Relaxed structures from a DFT study of these cases:
- the reaction NiI* + Cl* + HI(g) → NiI2* + HCl(g) at a top Ni atom (originally bonded to 5 Cl) on NiCl2(10-14)
- the reaction NiI2* → Ni vacancy + NiI2(g) at a top Ni atom (originally bonded to 5 Cl) on NiCl2(10-14)
- the reaction Ni* + 2 Cl* → Ni vacancy + NiCl2(g) at a top Ni atom (originally bonded to 5 Cl) on NiCl2(10-14)
- the reaction Ni* + 2 Cl* + 2 HI(g) → Ni vacancy + NiI2(g) + 2 HCl(g) at a top Ni atom (originally bonded to 5 Cl) on NiCl2(10-14)
- the etch reaction NiCl2(s) + 2 HI(g) → NiI2(g) + 2 HCl(g) of bulk NiCl2 (R-3m)
- a top Ni atom (originally bonded to 5 Cl) carrying 1 I (the surface has 1 Cl fewer) on NiCl2(10-14)
- a top Ni atom (originally bonded to 5 Cl) carrying 2 I (the surface has 2 Cl fewer) on NiCl2(10-14)

They can include metastable forms and reference structures, such as a clean host or a free molecule. Learned potentials proposed many of the starting structures, and made any amorphous part.

A slab (46 Cl, 2 I and 24 Ni atoms, net moment 48 μB), relaxed in r2SCAN+rVV10 with the first 18 atoms held:
72
Lattice="12.4831 0 0 -4.6805 11.5724 0 0 0 27.5" pbc="T T F"
Cl 9.55 1.821 6
Cl 6.689 3.749 6
Cl 3.828 5.678 6
Cl 0.968 7.607 6
Cl -1.893 9.536 6
Cl 7.73 11.464 6
Cl 4.924 1.132 6.312
Cl 2.064 3.06 6.312
Cl -0.797 4.989 6.312
Cl 8.825 6.918 6.312
Cl 5.965 8.847 6.312
Cl 3.104 10.775 6.312
Ni 7.295 1.563 6.384
Ni 4.435 3.492 6.384
Ni 1.574 5.42 6.384
Ni -1.287 7.349 6.384
Ni 8.336 9.278 6.384
Ni 5.475 11.207 6.384
Ni 4.867 1.049 8.715
Cl 7.229 1.463 8.702
Ni 1.998 2.968 8.724
Cl 4.361 3.385 8.702
Ni -0.857 4.895 8.728
Cl 1.499 5.308 8.701
Ni 8.767 6.833 8.722
Cl -1.358 7.24 8.702
Cl 3.557 8.365 8.737
Ni 5.908 8.763 8.713
Cl 8.265 9.175 8.7
Cl 0.7 10.294 8.745
Ni 3.051 10.696 8.711
Cl 5.408 11.107 8.702
Cl 2.513 0.641 8.759
Cl -0.357 2.565 8.786
Cl 9.276 4.503 8.787
Cl 6.419 6.432 8.759
Ni 2.483 0.579 11.149
Cl 4.835 0.989 11.099
Cl 1.961 2.898 11.113
Cl -0.879 4.841 11.121
Cl 4 5.95 11.132
Cl 8.716 6.802 11.111
Cl 1.147 7.887 11.144
Ni 3.503 8.289 11.119
Cl 5.85 8.699 11.102
Ni 0.667 10.234 11.131
Cl 3.013 10.623 11.097
Cl 0.122 0.142 11.215
Ni -0.387 2.492 11.19
Cl 6.904 4.061 11.227
Ni 9.257 4.485 11.194
Ni 6.36 6.378 11.151
Cl -1.681 9.816 11.172
Cl 9.729 2.139 11.278
Ni 3.873 5.829 13.447
Ni 0.141 0.016 13.545
Ni 6.709 3.961 13.544
Ni 1.095 7.781 13.463
Cl 3.421 8.181 13.53
Ni -1.695 9.735 13.492
Cl 0.656 10.162 13.537
Cl 2.487 0.508 13.558
Ni 9.632 1.991 13.602
Cl -0.402 2.347 13.585
Cl 6.205 6.325 13.559
Cl 7.328 1.773 13.837
Cl 4.459 3.651 13.845
Cl 1.629 5.572 13.831
Cl -1.12 7.558 13.916
Cl 8.569 9.405 13.894
I 9.287 4.594 13.969
I 5.48 11.128 14.28

A slab (46 Cl, 2 I and 24 Ni atoms, net moment 48 μB), relaxed in r2SCAN+rVV10 with the first 18 atoms held:
72
Lattice="12.4831 0 0 -4.6805 11.5724 0 0 0 27.5" pbc="T T F"
Cl 9.55 1.821 6
Cl 6.689 3.749 6
Cl 3.828 5.678 6
Cl 0.968 7.607 6
Cl -1.893 9.536 6
Cl 7.73 11.464 6
Cl 4.924 1.132 6.312
Cl 2.064 3.06 6.312
Cl -0.797 4.989 6.312
Cl 8.825 6.918 6.312
Cl 5.965 8.847 6.312
Cl 3.104 10.775 6.312
Ni 7.295 1.563 6.384
Ni 4.435 3.492 6.384
Ni 1.574 5.42 6.384
Ni -1.287 7.349 6.384
Ni 8.336 9.278 6.384
Ni 5.475 11.207 6.384
Ni 4.865 1.045 8.716
Cl 7.229 1.462 8.702
Ni 2.001 2.969 8.728
Cl 4.359 3.382 8.7
Ni -0.859 4.898 8.729
Cl 1.499 5.308 8.703
Cl 6.418 6.436 8.741
Ni 8.769 6.831 8.717
Cl -1.358 7.241 8.7
Cl 3.56 8.365 8.734
Ni 5.91 8.766 8.711
Cl 8.266 9.178 8.701
Cl 0.699 10.291 8.743
Ni 3.05 10.695 8.709
Cl 5.411 11.107 8.703
Cl 2.507 0.642 8.774
Cl -0.348 2.568 8.802
Cl 9.279 4.494 8.775
Cl 4.837 0.975 11.102
Cl 1.987 2.914 11.12
Cl -0.905 4.861 11.12
Cl 4.007 5.958 11.139
Ni 6.365 6.375 11.127
Cl 8.714 6.779 11.103
Cl 1.16 7.876 11.139
Ni 3.512 8.296 11.116
Cl 5.86 8.7 11.095
Ni 0.663 10.219 11.128
Cl 3.009 10.623 11.093
Ni 2.49 0.576 11.173
Ni -0.366 2.542 11.217
Cl 6.859 4.04 11.161
Ni 9.223 4.451 11.172
Cl -1.69 9.804 11.162
Cl 0.131 0.197 11.291
Cl 9.756 2.12 11.29
Ni 6.739 3.977 13.48
Ni 3.931 5.865 13.46
Cl 6.277 6.324 13.54
Ni 1.101 7.772 13.459
Cl 3.448 8.199 13.52
Ni -1.702 9.665 13.481
Cl 0.647 10.119 13.539
Cl 2.533 0.441 13.582
Ni 9.547 2.074 13.621
Cl 9.082 4.443 13.58
Ni -4.518 11.558 13.621
Cl 7.287 1.799 13.896
Cl 4.496 3.687 13.86
Cl 1.697 5.601 13.871
Cl -1.129 7.477 13.859
Cl 8.558 9.359 13.896
I -0.32 2.611 13.964
I 5.446 11.162 14.207

A slab (46 Cl, 2 I and 24 Ni atoms, net moment 48 μB), relaxed in r2SCAN+rVV10 with the first 18 atoms held:
72
Lattice="12.4831 0 0 -4.6805 11.5724 0 0 0 27.5" pbc="T T F"
Cl 9.55 1.821 6
Cl 6.689 3.749 6
Cl 3.828 5.678 6
Cl 0.968 7.607 6
Cl -1.893 9.536 6
Cl 7.73 11.464 6
Cl 4.924 1.132 6.312
Cl 2.064 3.06 6.312
Cl -0.797 4.989 6.312
Cl 8.825 6.918 6.312
Cl 5.965 8.847 6.312
Cl 3.104 10.775 6.312
Ni 7.295 1.563 6.384
Ni 4.435 3.492 6.384
Ni 1.574 5.42 6.384
Ni -1.287 7.349 6.384
Ni 8.336 9.278 6.384
Ni 5.475 11.207 6.384
Ni 4.869 1.052 8.709
Cl 7.233 1.468 8.701
Ni 1.998 2.97 8.723
Cl 4.359 3.389 8.7
Ni -0.866 4.889 8.73
Cl 1.494 5.307 8.703
Ni 8.767 6.823 8.722
Cl -1.361 7.232 8.702
Cl 3.561 8.37 8.735
Ni 5.912 8.767 8.712
Cl 8.268 9.173 8.701
Cl 0.703 10.296 8.735
Ni 3.053 10.701 8.707
Cl 5.412 11.108 8.701
Cl 2.513 0.646 8.755
Cl -0.355 2.56 8.787
Cl 9.269 4.484 8.786
Cl 6.416 6.434 8.756
Ni 2.493 0.584 11.145
Cl 4.84 0.985 11.092
Cl 1.968 2.908 11.112
Cl -0.905 4.825 11.123
Cl 4.009 5.977 11.147
Ni 6.37 6.386 11.145
Cl 8.721 6.772 11.109
Cl 1.157 7.884 11.124
Ni 3.509 8.306 11.117
Cl 5.858 8.714 11.097
Cl -1.685 9.815 11.147
Ni 0.662 10.225 11.117
Cl 3.008 10.632 11.093
Cl 0.138 0.16 11.226
Ni -0.389 2.498 11.191
Cl 6.857 4.045 11.225
Ni 9.224 4.434 11.189
Cl 9.727 2.082 11.288
Ni 1.072 7.763 13.442
Ni 6.737 4.058 13.549
Ni 3.904 5.912 13.465
Cl 3.421 8.229 13.53
Ni -1.701 9.691 13.463
Cl 0.628 10.114 13.529
Ni 0.196 0.052 13.552
Cl 2.522 0.509 13.554
Ni 9.707 2.056 13.629
Cl -0.391 2.431 13.584
Cl 9.163 4.408 13.58
Cl 6.289 6.386 13.553
Cl 1.658 5.592 13.831
Cl -1.158 7.488 13.834
Cl 4.471 3.766 13.878
Cl 8.578 9.415 13.878
I 7.218 1.654 14.317
I 5.586 11.167 14.31

A molecule (2 I and 1 Ni atoms), relaxed in r2SCAN+rVV10:
3
pbc="F F F"
Ni 0.206 0.54 -0.697
I -0.213 1.22 1.47
I 0.007 -1.76 -0.773
